Relaxed surfaces of CrTi2O5 (Cmcm)

Miller indices refer to the conventional cell with roughly a = 3.8 Å, b = 9.8 Å, c = 10.2 Å. A slab's termination, or an adsorbate's site, needn't be the most stable one. Unless it was free, the lattice is the bulk crystal's, which may come from another functional.

A (110) slab with OH added as an adsorbate (8 Cr, 1 H, 41 O and 16 Ti atoms, net moment 1 μB), relaxed in r2SCAN+U with the first 18 atoms held:
66
Lattice="5.2946 0 0 0 10.0514 0 0 0 27.4477" pbc="T T F"
O 4.106 0.529 6.222
O 2.978 7.499 6.169
O 4.088 4.409 6.267
Cr 3.04 2.463 6.469
O 1.73 1.008 6.706
O 1.723 3.911 6.743
Ti 2.704 5.747 6.839
Ti 2.727 9.263 6.823
Ti 0.129 0.619 7.539
O 0.958 6.074 7.464
O 1 8.896 7.452
Ti 0.124 4.303 7.552
O 4.931 2.438 7.943
Cr 5.05 7.507 7.973
O 3.768 9.172 8.338
O 3.687 5.925 8.351
O 0.354 0.46 9.586
O 0.118 4.431 9.586
Cr 4.348 2.698 9.965
O 4.602 7.518 10.193
Ti 4.015 9.412 10.317
O 3.151 1.175 10.382
O 2.958 3.987 10.434
Ti 3.844 5.761 10.351
O 2.138 6.235 10.875
Ti 1.479 0.73 11.081
O 2.41 9.031 11.093
Ti 1.328 4.401 11.163
O 0.79 2.529 11.387
Cr 0.981 7.737 11.386
O 5.177 9.423 11.835
O 4.973 5.482 11.875
O 1.539 0.65 13.112
O 1.718 4.558 13.076
O 0.621 7.526 13.539
Cr 0.441 2.334 13.559
Ti 0.073 5.661 13.786
O 4.319 1.035 13.882
Ti 5.232 9.33 13.855
O 4.564 3.82 14.082
O 3.735 6.067 14.496
O 3.559 8.882 14.51
Ti 2.699 0.655 14.629
Ti 2.861 4.292 14.6
O 2.109 2.535 14.776
Cr 2.36 7.382 14.956
O 1.282 5.653 15.364
O 1.082 9.557 15.364
O 2.945 0.862 16.601
O 3.003 4.157 16.592
Cr 1.676 2.542 17.061
O 2.041 7.605 17.054
Ti 1.289 5.748 17.37
Ti 1.288 9.411 17.383
O 0.461 1.129 17.604
O 0.486 3.987 17.583
O 4.902 6.209 17.915
O 4.899 8.959 17.95
Ti 3.967 0.755 18.117
Ti 3.981 4.336 18.104
Cr 3.63 7.579 18.538
O 3.681 2.548 18.697
O 2.61 5.635 18.702
O 2.6 9.52 18.743
O 4.293 7.542 20.249
H 3.578 7.626 20.891

A (110) slab with OH added as an adsorbate (8 Cr, 1 H, 41 O and 16 Ti atoms, net moment 1 μB), relaxed in r2SCAN+U with the first 18 atoms held:
66
Lattice="5.2946 0 0 0 10.0514 0 0 0 27.4477" pbc="T T F"
O 4.106 0.529 6.222
O 2.978 7.499 6.169
O 4.088 4.409 6.267
Cr 3.04 2.463 6.469
O 1.73 1.008 6.706
O 1.723 3.911 6.743
Ti 2.704 5.747 6.839
Ti 2.727 9.263 6.823
Ti 0.129 0.619 7.539
O 0.958 6.074 7.464
O 1 8.896 7.452
Ti 0.124 4.303 7.552
O 4.931 2.438 7.943
Cr 5.05 7.507 7.973
O 3.768 9.172 8.338
O 3.687 5.925 8.351
O 0.354 0.46 9.586
O 0.118 4.431 9.586
Cr 4.347 2.7 9.963
O 4.6 7.519 10.192
Ti 4.014 9.412 10.317
O 3.15 1.176 10.381
O 2.959 3.989 10.438
Ti 3.842 5.762 10.352
O 2.136 6.237 10.872
Ti 1.479 0.731 11.078
O 2.409 9.033 11.093
Ti 1.327 4.404 11.164
O 0.791 2.531 11.391
Cr 0.979 7.739 11.384
O 5.175 9.422 11.834
O 4.973 5.486 11.876
O 1.535 0.644 13.112
O 1.722 4.569 13.077
O 0.623 7.53 13.542
Cr 0.441 2.33 13.56
Ti 0.078 5.663 13.788
O 4.313 1.035 13.867
Ti 5.23 9.328 13.853
O 4.569 3.821 14.078
O 3.74 6.068 14.503
O 3.56 8.884 14.52
Ti 2.699 0.658 14.622
Ti 2.867 4.296 14.598
O 2.109 2.537 14.762
Cr 2.363 7.381 14.968
O 1.281 5.66 15.37
O 1.078 9.566 15.366
O 2.942 0.871 16.598
O 3.008 4.141 16.581
Cr 1.67 2.551 17.045
O 2.035 7.614 17.062
Ti 1.265 5.747 17.381
Ti 1.293 9.416 17.372
O 0.469 1.136 17.613
O 0.467 3.992 17.555
O 4.902 8.966 17.927
O 4.884 6.21 17.955
Ti 3.972 0.774 18.108
Ti 3.964 4.341 18.103
Cr 3.626 7.629 18.541
O 3.681 2.547 18.704
O 2.576 5.6 18.692
O 2.618 9.521 18.746
O 4.246 7.554 20.261
H 3.75 8.145 20.838

A (110) slab (8 Cr, 40 O and 16 Ti atoms), relaxed in r2SCAN+U with the first 18 atoms held:
64
Lattice="5.2946 0 0 0 10.0514 0 0 0 27.4477" pbc="T T F"
O 4.106 0.529 6.222
O 2.978 7.499 6.169
O 4.088 4.409 6.267
Cr 3.04 2.463 6.469
O 1.73 1.008 6.706
O 1.723 3.911 6.743
Ti 2.704 5.747 6.839
Ti 2.727 9.263 6.823
Ti 0.129 0.619 7.539
O 0.958 6.074 7.464
O 1 8.896 7.452
Ti 0.124 4.303 7.552
O 4.931 2.438 7.943
Cr 5.05 7.507 7.973
O 3.768 9.172 8.338
O 3.687 5.925 8.351
O 0.354 0.46 9.586
O 0.118 4.431 9.586
Cr 4.349 2.697 9.965
O 4.603 7.518 10.19
Ti 4.015 9.411 10.319
O 3.15 1.174 10.381
O 2.96 3.988 10.434
Ti 3.844 5.764 10.35
O 2.138 6.237 10.868
Ti 1.479 0.728 11.079
O 2.41 9.031 11.096
Ti 1.329 4.402 11.158
O 0.793 2.531 11.391
Cr 0.98 7.736 11.388
O 5.174 9.416 11.835
O 4.977 5.489 11.877
O 1.53 0.642 13.11
O 1.732 4.577 13.068
Cr 0.431 2.324 13.555
O 0.62 7.532 13.556
O 4.293 1.03 13.843
Ti 0.084 5.66 13.785
Ti 5.227 9.333 13.865
O 4.57 3.825 14.074
O 3.749 6.074 14.512
Ti 2.69 0.65 14.623
Ti 2.864 4.298 14.592
O 3.556 8.888 14.565
O 2.104 2.545 14.75
Cr 2.36 7.364 14.982
O 1.295 5.632 15.359
O 1.054 9.604 15.36
O 2.939 0.894 16.603
O 3.021 4.135 16.591
Cr 1.655 2.557 16.966
O 1.771 7.626 16.999
Ti 1.286 5.759 17.39
Ti 1.28 9.445 17.403
O 0.411 1.168 17.49
O 0.454 3.989 17.479
Ti 3.978 0.801 18.119
Ti 4.002 4.316 18.103
O 4.981 6.153 18.199
O 4.975 9.056 18.237
Cr 3.665 7.601 18.472
O 2.618 5.655 18.674
O 2.6 9.534 18.719
O 3.729 2.564 18.775

A (110) slab with O added as an adsorbate (8 Cr, 41 O and 16 Ti atoms, net moment 2 μB), relaxed in r2SCAN+U with the first 18 atoms held:
65
Lattice="5.2946 0 0 0 10.0514 0 0 0 27.4477" pbc="T T F"
O 4.106 0.529 6.222
O 2.978 7.499 6.169
O 4.088 4.409 6.267
Cr 3.04 2.463 6.469
O 1.73 1.008 6.706
O 1.723 3.911 6.743
Ti 2.704 5.747 6.839
Ti 2.727 9.263 6.823
Ti 0.129 0.619 7.539
O 0.958 6.074 7.464
O 1 8.896 7.452
Ti 0.124 4.303 7.552
O 4.931 2.438 7.943
Cr 5.05 7.507 7.973
O 3.768 9.172 8.338
O 3.687 5.925 8.351
O 0.354 0.46 9.586
O 0.118 4.431 9.586
Cr 4.328 2.703 9.948
O 4.578 7.516 10.202
Ti 4.004 9.422 10.316
O 3.132 1.174 10.355
Ti 3.838 5.75 10.36
O 2.957 3.981 10.485
O 2.111 6.235 10.825
Ti 1.46 0.744 11.084
O 2.429 9.046 11.145
Ti 1.312 4.42 11.183
Cr 0.977 7.76 11.307
O 0.804 2.53 11.423
O 5.198 9.445 11.8
O 4.947 5.461 11.883
O 1.72 4.663 13.091
O 1.513 0.609 13.161
O 0.565 7.53 13.419
Cr 0.453 2.327 13.613
O 4.32 1.031 13.784
Ti 0.091 5.708 13.809
Ti 0.014 9.303 13.828
O 4.6 3.865 14.113
O 3.731 6.124 14.536
Ti 2.762 0.648 14.6
O 2.168 2.569 14.641
Ti 2.89 4.344 14.588
O 3.665 8.923 14.584
Cr 2.423 7.491 15.044
O 1.251 5.796 15.41
O 1.187 9.318 15.371
O 2.904 0.958 16.515
O 2.935 4.113 16.537
Cr 1.566 2.545 16.865
O 0.338 1.109 17.331
O 0.378 3.983 17.399
Ti 1.229 5.705 17.414
O 2.083 7.595 17.371
Ti 1.213 9.434 17.428
Ti 3.889 0.828 18.061
Ti 3.904 4.274 18.071
O 4.831 6.169 18.06
O 4.808 8.995 18.091
O 3.714 2.544 18.738
O 2.467 5.341 18.715
Cr 3.632 7.564 18.651
O 2.414 9.86 18.722
O 3.415 7.572 20.195

A (110) slab with O2H added as an adsorbate (8 Cr, 1 H, 42 O and 16 Ti atoms, net moment 1 μB), relaxed in r2SCAN+U with the first 18 atoms held:
67
Lattice="5.2946 0 0 0 10.0514 0 0 0 27.4477" pbc="T T F"
O 4.106 0.529 6.222
O 2.978 7.499 6.169
O 4.088 4.409 6.267
Cr 3.04 2.463 6.469
O 1.73 1.008 6.706
O 1.723 3.911 6.743
Ti 2.704 5.747 6.839
Ti 2.727 9.263 6.823
Ti 0.129 0.619 7.539
O 0.958 6.074 7.464
O 1 8.896 7.452
Ti 0.124 4.303 7.552
O 4.931 2.438 7.943
Cr 5.05 7.507 7.973
O 3.768 9.172 8.338
O 3.687 5.925 8.351
O 0.354 0.46 9.586
O 0.118 4.431 9.586
Cr 4.347 2.699 9.963
O 4.601 7.519 10.192
Ti 4.015 9.412 10.318
O 3.15 1.176 10.381
O 2.96 3.988 10.44
Ti 3.844 5.763 10.352
O 2.137 6.237 10.872
Ti 1.479 0.731 11.079
O 2.409 9.033 11.093
Ti 1.327 4.404 11.164
O 0.792 2.531 11.39
Cr 0.98 7.738 11.386
O 5.175 9.422 11.835
O 4.975 5.487 11.876
O 1.537 0.646 13.112
O 1.72 4.57 13.077
O 0.625 7.53 13.543
Cr 0.442 2.334 13.559
Ti 0.078 5.667 13.788
O 4.316 1.037 13.872
Ti 5.233 9.332 13.856
O 4.57 3.824 14.081
O 3.736 6.072 14.492
O 3.562 8.887 14.52
Ti 2.699 0.659 14.624
Ti 2.867 4.297 14.597
O 2.108 2.539 14.764
Cr 2.366 7.386 14.973
O 1.285 5.661 15.376
O 1.08 9.564 15.366
O 2.937 0.871 16.599
O 3.011 4.143 16.579
Cr 1.671 2.56 17.056
O 2.04 7.625 17.069
Ti 1.272 5.762 17.378
Ti 1.297 9.431 17.382
O 0.461 1.147 17.605
O 0.488 4.006 17.599
O 4.863 6.226 17.864
O 4.903 8.984 17.954
Ti 3.965 0.78 18.112
Ti 3.967 4.349 18.097
Cr 3.642 7.617 18.521
O 3.675 2.554 18.7
O 2.604 5.617 18.692
O 2.605 9.543 18.75
O 4.254 7.599 20.262
O 0.36 7.264 20.356
H 0.69 7.994 20.898

A (110) slab with O2H added as an adsorbate (8 Cr, 1 H, 42 O and 16 Ti atoms, net moment 1 μB), relaxed in r2SCAN+U with the first 18 atoms held:
67
Lattice="5.2946 0 0 0 10.0514 0 0 0 27.4477" pbc="T T F"
O 4.106 0.529 6.222
O 2.978 7.499 6.169
O 4.088 4.409 6.267
Cr 3.04 2.463 6.469
O 1.73 1.008 6.706
O 1.723 3.911 6.743
Ti 2.704 5.747 6.839
Ti 2.727 9.263 6.823
Ti 0.129 0.619 7.539
O 0.958 6.074 7.464
O 1 8.896 7.452
Ti 0.124 4.303 7.552
O 4.931 2.438 7.943
Cr 5.05 7.507 7.973
O 3.768 9.172 8.338
O 3.687 5.925 8.351
O 0.354 0.46 9.586
O 0.118 4.431 9.586
Cr 4.335 2.698 9.957
O 4.583 7.513 10.206
Ti 4.008 9.424 10.319
O 3.138 1.173 10.367
Ti 3.831 5.755 10.352
O 2.951 3.98 10.455
O 2.112 6.234 10.834
Ti 1.461 0.74 11.091
O 2.431 9.043 11.144
Ti 1.316 4.407 11.172
Cr 0.979 7.76 11.32
O 0.798 2.525 11.414
O 5.203 9.446 11.806
O 4.939 5.449 11.88
O 1.716 4.628 13.076
O 1.518 0.626 13.163
O 0.569 7.519 13.435
Cr 0.448 2.336 13.622
O 4.321 1.031 13.814
Ti 0.067 5.699 13.775
Ti 0.008 9.314 13.843
O 4.583 3.859 14.126
O 3.722 6.124 14.506
Ti 2.752 0.64 14.622
Ti 2.865 4.334 14.591
O 3.645 8.917 14.567
O 2.15 2.573 14.701
Cr 2.414 7.485 15.029
O 1.282 5.725 15.378
O 1.162 9.341 15.368
O 2.931 0.931 16.527
O 2.962 4.16 16.582
Cr 1.618 2.509 16.954
O 0.329 1.096 17.339
Ti 1.336 5.727 17.333
O 2.043 7.595 17.299
Ti 1.162 9.408 17.481
O 0.516 3.963 17.604
O 4.927 6.187 17.797
Ti 3.881 0.781 18.09
Ti 4.003 4.277 18.07
O 4.779 8.995 18.191
Cr 3.651 7.339 18.648
O 3.711 2.559 18.717
O 2.675 5.551 18.744
O 2.357 9.884 18.752
O 4.353 7.119 20.369
O 3.072 7.754 20.622
H 2.522 7.01 20.919

A (110) slab (8 Cr, 40 O and 16 Ti atoms), relaxed in r2SCAN+U with the first 18 atoms held:
64
Lattice="5.2946 0 0 0 10.0514 0 0 0 27.4477" pbc="T T F"
O 4.106 0.529 6.222
O 2.978 7.499 6.169
O 4.088 4.409 6.267
Cr 3.04 2.463 6.469
O 1.73 1.008 6.706
O 1.723 3.911 6.743
Ti 2.704 5.747 6.839
Ti 2.727 9.263 6.823
Ti 0.129 0.619 7.539
O 0.958 6.074 7.464
O 1 8.896 7.452
Ti 0.124 4.303 7.552
O 4.931 2.438 7.943
Cr 5.05 7.507 7.973
O 3.768 9.172 8.338
O 3.687 5.925 8.351
O 0.354 0.46 9.586
O 0.118 4.431 9.586
Cr 4.337 2.701 9.955
O 4.588 7.515 10.199
Ti 4.009 9.418 10.317
O 3.14 1.175 10.367
Ti 3.838 5.756 10.356
O 2.957 3.983 10.466
O 2.121 6.235 10.845
Ti 1.468 0.737 11.082
O 2.421 9.04 11.123
Ti 1.319 4.41 11.177
Cr 0.978 7.75 11.341
O 0.796 2.531 11.409
O 5.19 9.434 11.812
O 4.955 5.467 11.883
O 1.518 0.627 13.133
O 1.722 4.624 13.088
O 0.59 7.52 13.472
Cr 0.44 2.33 13.587
O 4.314 1.025 13.83
Ti 0.083 5.689 13.794
Ti 5.272 9.319 13.842
O 4.579 3.847 14.1
O 3.74 6.104 14.548
Ti 2.725 0.63 14.609
Ti 2.875 4.322 14.607
O 3.606 8.898 14.552
O 2.14 2.555 14.691
Cr 2.388 7.44 15.022
O 1.275 5.721 15.391
O 1.121 9.43 15.352
O 2.906 0.902 16.546
O 2.985 4.108 16.584
Cr 1.61 2.497 16.874
O 1.874 7.624 17.224
O 0.32 1.13 17.371
O 0.44 3.946 17.354
Ti 1.321 5.69 17.4
Ti 1.171 9.454 17.451
Ti 3.873 0.773 18.099
Ti 4.038 4.226 18.088
O 4.778 9.003 18.122
Cr 3.633 7.328 18.275
O 5.108 6.032 18.36
O 2.689 5.561 18.665
O 3.758 2.551 18.79
O 2.375 9.848 18.773

A (110) slab with OH added as an adsorbate (8 Cr, 1 H, 41 O and 16 Ti atoms, net moment 1 μB), relaxed in r2SCAN+U with the first 18 atoms held:
66
Lattice="5.2946 0 0 0 10.0514 0 0 0 27.4477" pbc="T T F"
O 4.106 0.529 6.222
O 2.978 7.499 6.169
O 4.088 4.409 6.267
Cr 3.04 2.463 6.469
O 1.73 1.008 6.706
O 1.723 3.911 6.743
Ti 2.704 5.747 6.839
Ti 2.727 9.263 6.823
Ti 0.129 0.619 7.539
O 0.958 6.074 7.464
O 1 8.896 7.452
Ti 0.124 4.303 7.552
O 4.931 2.438 7.943
Cr 5.05 7.507 7.973
O 3.768 9.172 8.338
O 3.687 5.925 8.351
O 0.354 0.46 9.586
O 0.118 4.431 9.586
Cr 4.345 2.71 9.952
O 4.613 7.517 10.212
Ti 4.029 9.416 10.315
O 3.163 1.177 10.362
O 2.948 3.994 10.415
Ti 3.843 5.763 10.361
O 2.154 6.223 10.965
Ti 1.49 0.747 11.063
O 2.428 9.039 11.1
Ti 1.324 4.379 11.173
O 0.759 2.52 11.302
Cr 0.999 7.75 11.42
O 5.207 9.451 11.842
O 4.974 5.455 11.883
O 1.576 0.784 13.079
O 1.637 4.356 13.123
Cr 0.387 2.424 13.536
O 0.559 7.513 13.545
Ti 0.026 5.63 13.787
Ti 5.199 9.362 13.842
O 4.319 1.071 13.898
O 4.467 3.814 14.107
O 3.505 8.897 14.441
O 3.689 6.056 14.488
Ti 2.672 0.659 14.597
Ti 2.811 4.291 14.718
Cr 2.301 7.38 14.869
O 1.935 2.524 15.073
O 1.287 5.625 15.314
O 1.065 9.602 15.306
O 3.054 0.781 16.539
O 3.06 4.208 16.664
O 1.938 7.615 16.912
Cr 1.964 2.539 17.072
Ti 1.492 5.681 17.34
Ti 1.447 9.394 17.369
O 0.61 1.191 17.531
O 0.662 3.911 17.573
Ti 4.118 0.746 18.043
O 5.121 6.151 18.008
O 5.152 9.021 18.182
Ti 4.249 4.424 18.344
Cr 3.828 7.587 18.432
O 3.421 2.402 18.518
O 2.754 5.768 18.662
O 2.776 9.48 18.684
O 4.605 4.243 20.111
H 3.97 3.839 20.709

A (110) slab with OH added as an adsorbate (8 Cr, 1 H, 41 O and 16 Ti atoms, net moment 1 μB), relaxed in r2SCAN+U with the first 18 atoms held:
66
Lattice="5.2946 0 0 0 10.0514 0 0 0 27.4477" pbc="T T F"
O 4.106 0.529 6.222
O 2.978 7.499 6.169
O 4.088 4.409 6.267
Cr 3.04 2.463 6.469
O 1.73 1.008 6.706
O 1.723 3.911 6.743
Ti 2.704 5.747 6.839
Ti 2.727 9.263 6.823
Ti 0.129 0.619 7.539
O 0.958 6.074 7.464
O 1 8.896 7.452
Ti 0.124 4.303 7.552
O 4.931 2.438 7.943
Cr 5.05 7.507 7.973
O 3.768 9.172 8.338
O 3.687 5.925 8.351
O 0.354 0.46 9.586
O 0.118 4.431 9.586
Cr 4.338 2.712 9.943
O 4.597 7.505 10.212
Ti 4.021 9.43 10.295
O 3.161 1.18 10.358
Ti 3.839 5.752 10.365
O 2.955 3.977 10.489
O 2.131 6.207 10.925
Ti 1.488 0.755 11.086
O 2.441 9.045 11.099
Ti 1.308 4.375 11.2
O 0.754 2.522 11.301
Cr 1.003 7.753 11.323
O 5.226 9.452 11.806
O 4.952 5.454 11.898
O 1.593 0.774 13.089
O 1.563 4.342 13.184
O 0.746 7.496 13.418
Cr 0.416 2.53 13.608
Ti 5.243 5.694 13.809
Ti 5.241 9.364 13.763
O 4.449 1.079 13.962
O 4.472 3.926 14.221
O 3.552 8.853 14.232
O 3.563 6.187 14.411
Ti 2.755 0.692 14.598
Ti 2.766 4.345 14.782
Cr 2.193 7.546 14.878
O 2.245 2.492 15.024
O 1.173 9.34 15.233
O 1.194 5.807 15.312
O 3.21 0.398 16.438
O 2.959 4.418 16.705
O 2.25 7.607 16.817
Cr 1.91 2.73 17.255
O 0.75 1.135 17.437
O 0.506 4.076 17.421
Ti 1.495 5.785 17.399
Ti 1.587 9.418 17.395
Ti 4.232 0.695 17.932
O 5.166 6.249 18.163
O 5.285 8.988 18.178
O 3.669 2.374 18.318
Ti 4.232 4.515 18.357
Cr 3.883 7.655 18.539
O 2.724 5.863 18.744
O 2.85 9.506 18.741
O 4.609 4.194 20.1
H 4.183 3.496 20.604

A (110) slab with OH added as an adsorbate (8 Cr, 1 H, 41 O and 16 Ti atoms, net moment 1 μB), relaxed in r2SCAN+U with the first 18 atoms held:
66
Lattice="5.2946 0 0 0 10.0514 0 0 0 27.4477" pbc="T T F"
O 4.106 0.529 6.222
O 2.978 7.499 6.169
O 4.088 4.409 6.267
Cr 3.04 2.463 6.469
O 1.73 1.008 6.706
O 1.723 3.911 6.743
Ti 2.704 5.747 6.839
Ti 2.727 9.263 6.823
Ti 0.129 0.619 7.539
O 0.958 6.074 7.464
O 1 8.896 7.452
Ti 0.124 4.303 7.552
O 4.931 2.438 7.943
Cr 5.05 7.507 7.973
O 3.768 9.172 8.338
O 3.687 5.925 8.351
O 0.354 0.46 9.586
O 0.118 4.431 9.586
Cr 4.337 2.703 9.943
O 4.607 7.515 10.225
O 3.148 1.184 10.337
Ti 4.053 9.416 10.311
O 2.916 3.981 10.382
Ti 3.851 5.753 10.373
O 2.162 6.202 11.013
Ti 1.51 0.733 11.075
O 2.426 9.042 11.067
Ti 1.318 4.376 11.168
O 0.589 2.51 11.431
Cr 1.012 7.743 11.438
O 5.248 9.469 11.834
O 4.99 5.44 11.87
O 1.724 0.859 13.023
O 1.65 4.239 13.101
Cr 0.621 2.496 13.498
O 0.623 7.508 13.506
Ti 0.074 5.623 13.791
Ti 0.002 9.378 13.834
O 4.517 1.136 13.927
O 4.593 3.79 14.152
O 3.708 6.036 14.388
O 3.603 8.92 14.384
Ti 2.819 0.688 14.628
Ti 2.898 4.27 14.795
O 1.974 2.508 14.943
Cr 2.382 7.396 14.881
O 1.176 9.631 15.244
O 1.335 5.644 15.275
O 3.143 0.712 16.485
O 3.054 4.263 16.646
O 1.915 7.661 16.867
Cr 1.868 2.656 17.214
Ti 1.421 5.778 17.36
Ti 1.454 9.448 17.385
O 0.622 1.19 17.516
O 0.543 4.051 17.533
Ti 4.146 0.781 18.045
O 5.084 6.257 18.066
O 5.163 9.049 18.212
Ti 4.218 4.482 18.406
O 3.631 2.449 18.538
Cr 3.795 7.663 18.474
O 2.693 5.821 18.663
O 2.753 9.523 18.699
O 4.624 4.373 20.171
H 4.161 3.748 20.737

A (110) slab with OH added as an adsorbate (8 Cr, 1 H, 41 O and 16 Ti atoms, net moment 1 μB), relaxed in r2SCAN+U with the first 18 atoms held:
66
Lattice="5.2946 0 0 0 10.0514 0 0 0 27.4477" pbc="T T F"
O 4.106 0.529 6.222
O 2.978 7.499 6.169
O 4.088 4.409 6.267
Cr 3.04 2.463 6.469
O 1.73 1.008 6.706
O 1.723 3.911 6.743
Ti 2.704 5.747 6.839
Ti 2.727 9.263 6.823
Ti 0.129 0.619 7.539
O 0.958 6.074 7.464
O 1 8.896 7.452
Ti 0.124 4.303 7.552
O 4.931 2.438 7.943
Cr 5.05 7.507 7.973
O 3.768 9.172 8.338
O 3.687 5.925 8.351
O 0.354 0.46 9.586
O 0.118 4.431 9.586
Cr 4.334 2.706 9.935
O 4.612 7.516 10.234
O 3.152 1.18 10.307
Ti 4.072 9.419 10.319
O 2.907 3.982 10.375
Ti 3.842 5.757 10.373
O 2.156 6.206 11.008
Ti 1.527 0.737 11.071
O 2.445 9.053 11.095
Ti 1.309 4.373 11.156
O 0.578 2.521 11.413
Cr 1.021 7.755 11.448
O 4.966 5.426 11.871
O 5.265 9.465 11.854
O 1.794 0.965 12.979
O 1.647 4.252 13.103
Cr 0.576 2.487 13.476
O 0.616 7.444 13.504
Ti 0.048 5.625 13.784
O 4.602 1.102 13.894
Ti 5.208 9.363 13.878
O 4.5 3.748 14.055
O 3.557 8.848 14.423
O 3.702 6.004 14.472
Ti 2.795 0.662 14.568
Ti 2.862 4.233 14.723
Cr 2.326 7.355 14.87
O 1.753 2.575 15.07
O 1.308 5.586 15.297
O 1.101 9.563 15.294
O 3.072 0.839 16.518
O 3.092 4.135 16.623
O 1.932 7.58 16.902
Cr 1.928 2.518 17.052
Ti 1.469 5.662 17.323
Ti 1.424 9.382 17.313
O 0.603 1.174 17.537
O 0.653 3.9 17.555
Ti 4.101 0.742 18.033
O 5.12 6.129 18.024
O 5.132 8.994 18.114
Ti 4.242 4.391 18.352
Cr 3.813 7.567 18.388
O 3.411 2.397 18.529
O 2.754 5.723 18.627
O 2.766 9.468 18.632
O 4.619 4.193 20.112
H 4.109 3.55 20.616

A (110) slab with OH added as an adsorbate (8 Cr, 1 H, 41 O and 16 Ti atoms, net moment 1 μB), relaxed in r2SCAN+U with the first 18 atoms held:
66
Lattice="5.2946 0 0 0 10.0514 0 0 0 27.4477" pbc="T T F"
O 4.106 0.529 6.222
O 2.978 7.499 6.169
O 4.088 4.409 6.267
Cr 3.04 2.463 6.469
O 1.73 1.008 6.706
O 1.723 3.911 6.743
Ti 2.704 5.747 6.839
Ti 2.727 9.263 6.823
Ti 0.129 0.619 7.539
O 0.958 6.074 7.464
O 1 8.896 7.452
Ti 0.124 4.303 7.552
O 4.931 2.438 7.943
Cr 5.05 7.507 7.973
O 3.768 9.172 8.338
O 3.687 5.925 8.351
O 0.354 0.46 9.586
O 0.118 4.431 9.586
Cr 4.335 2.706 9.937
O 4.614 7.515 10.229
O 3.153 1.179 10.31
Ti 4.071 9.419 10.318
O 2.907 3.981 10.372
Ti 3.844 5.759 10.373
O 2.158 6.205 11.009
Ti 1.526 0.738 11.071
O 2.444 9.051 11.089
Ti 1.311 4.373 11.155
O 0.579 2.52 11.412
Cr 1.021 7.753 11.447
O 4.967 5.427 11.872
O 5.265 9.463 11.851
O 1.792 0.962 12.979
O 1.649 4.251 13.1
Cr 0.578 2.487 13.476
O 0.618 7.444 13.501
Ti 0.046 5.623 13.785
O 4.603 1.102 13.891
Ti 5.211 9.362 13.875
O 4.501 3.749 14.051
O 3.558 8.847 14.415
O 3.704 6.006 14.48
Ti 2.798 0.661 14.566
Ti 2.861 4.232 14.722
Cr 2.324 7.357 14.86
O 1.752 2.575 15.068
O 1.309 5.584 15.293
O 1.105 9.558 15.293
O 3.075 0.84 16.513
O 3.092 4.133 16.621
O 1.941 7.576 16.9
Cr 1.933 2.517 17.054
Ti 1.47 5.664 17.319
Ti 1.424 9.379 17.31
O 0.607 1.169 17.538
O 0.658 3.894 17.567
Ti 4.101 0.74 18.03
O 5.113 6.128 17.997
O 5.131 8.989 18.104
Ti 4.244 4.384 18.346
Cr 3.809 7.563 18.38
O 3.407 2.396 18.523
O 2.752 5.718 18.626
O 2.767 9.467 18.628
O 4.608 4.215 20.11
H 4.021 3.723 20.692

A (110) slab with O added as an adsorbate (8 Cr, 41 O and 16 Ti atoms), relaxed in r2SCAN+U with the first 18 atoms held:
65
Lattice="5.2946 0 0 0 10.0514 0 0 0 27.4477" pbc="T T F"
O 4.106 0.529 6.222
O 2.978 7.499 6.169
O 4.088 4.409 6.267
Cr 3.04 2.463 6.469
O 1.73 1.008 6.706
O 1.723 3.911 6.743
Ti 2.704 5.747 6.839
Ti 2.727 9.263 6.823
Ti 0.129 0.619 7.539
O 0.958 6.074 7.464
O 1 8.896 7.452
Ti 0.124 4.303 7.552
O 4.931 2.438 7.943
Cr 5.05 7.507 7.973
O 3.768 9.172 8.338
O 3.687 5.925 8.351
O 0.354 0.46 9.586
O 0.118 4.431 9.586
Cr 4.328 2.702 9.934
O 4.59 7.508 10.232
O 3.135 1.188 10.328
Ti 4.041 9.423 10.304
O 2.922 3.965 10.448
Ti 3.842 5.746 10.368
O 2.126 6.202 10.931
Ti 1.502 0.738 11.081
O 2.431 9.057 11.094
Ti 1.306 4.389 11.179
Cr 1.004 7.748 11.364
O 0.596 2.512 11.451
O 5.243 9.466 11.813
O 4.956 5.443 11.89
O 1.744 0.857 13.061
O 1.631 4.294 13.126
O 0.871 7.389 13.422
Cr 0.643 2.523 13.521
Ti 0.036 5.66 13.806
Ti 0.048 9.365 13.794
O 4.592 1.177 14.013
O 4.58 3.843 14.171
O 3.512 8.896 14.27
O 3.647 6.134 14.395
Ti 2.932 0.642 14.571
Ti 2.87 4.297 14.79
O 1.981 2.51 14.948
Cr 2.285 7.507 14.861
O 1.267 5.715 15.333
O 1.236 9.275 15.308
O 3.154 0.672 16.477
O 3.016 4.248 16.607
O 2.527 7.612 16.794
Cr 1.949 2.544 17.161
Ti 1.547 9.378 17.315
Ti 1.497 5.561 17.382
O 0.721 1.057 17.517
O 0.758 3.933 17.802
O 5.141 6.214 17.898
Ti 4.207 0.688 18.029
O 5.236 8.841 17.972
Cr 3.817 7.517 18.188
O 3.74 2.321 18.537
O 2.871 9.356 18.647
Ti 4.302 4.401 18.673
O 2.767 5.895 18.677
O 4.684 4.474 20.232
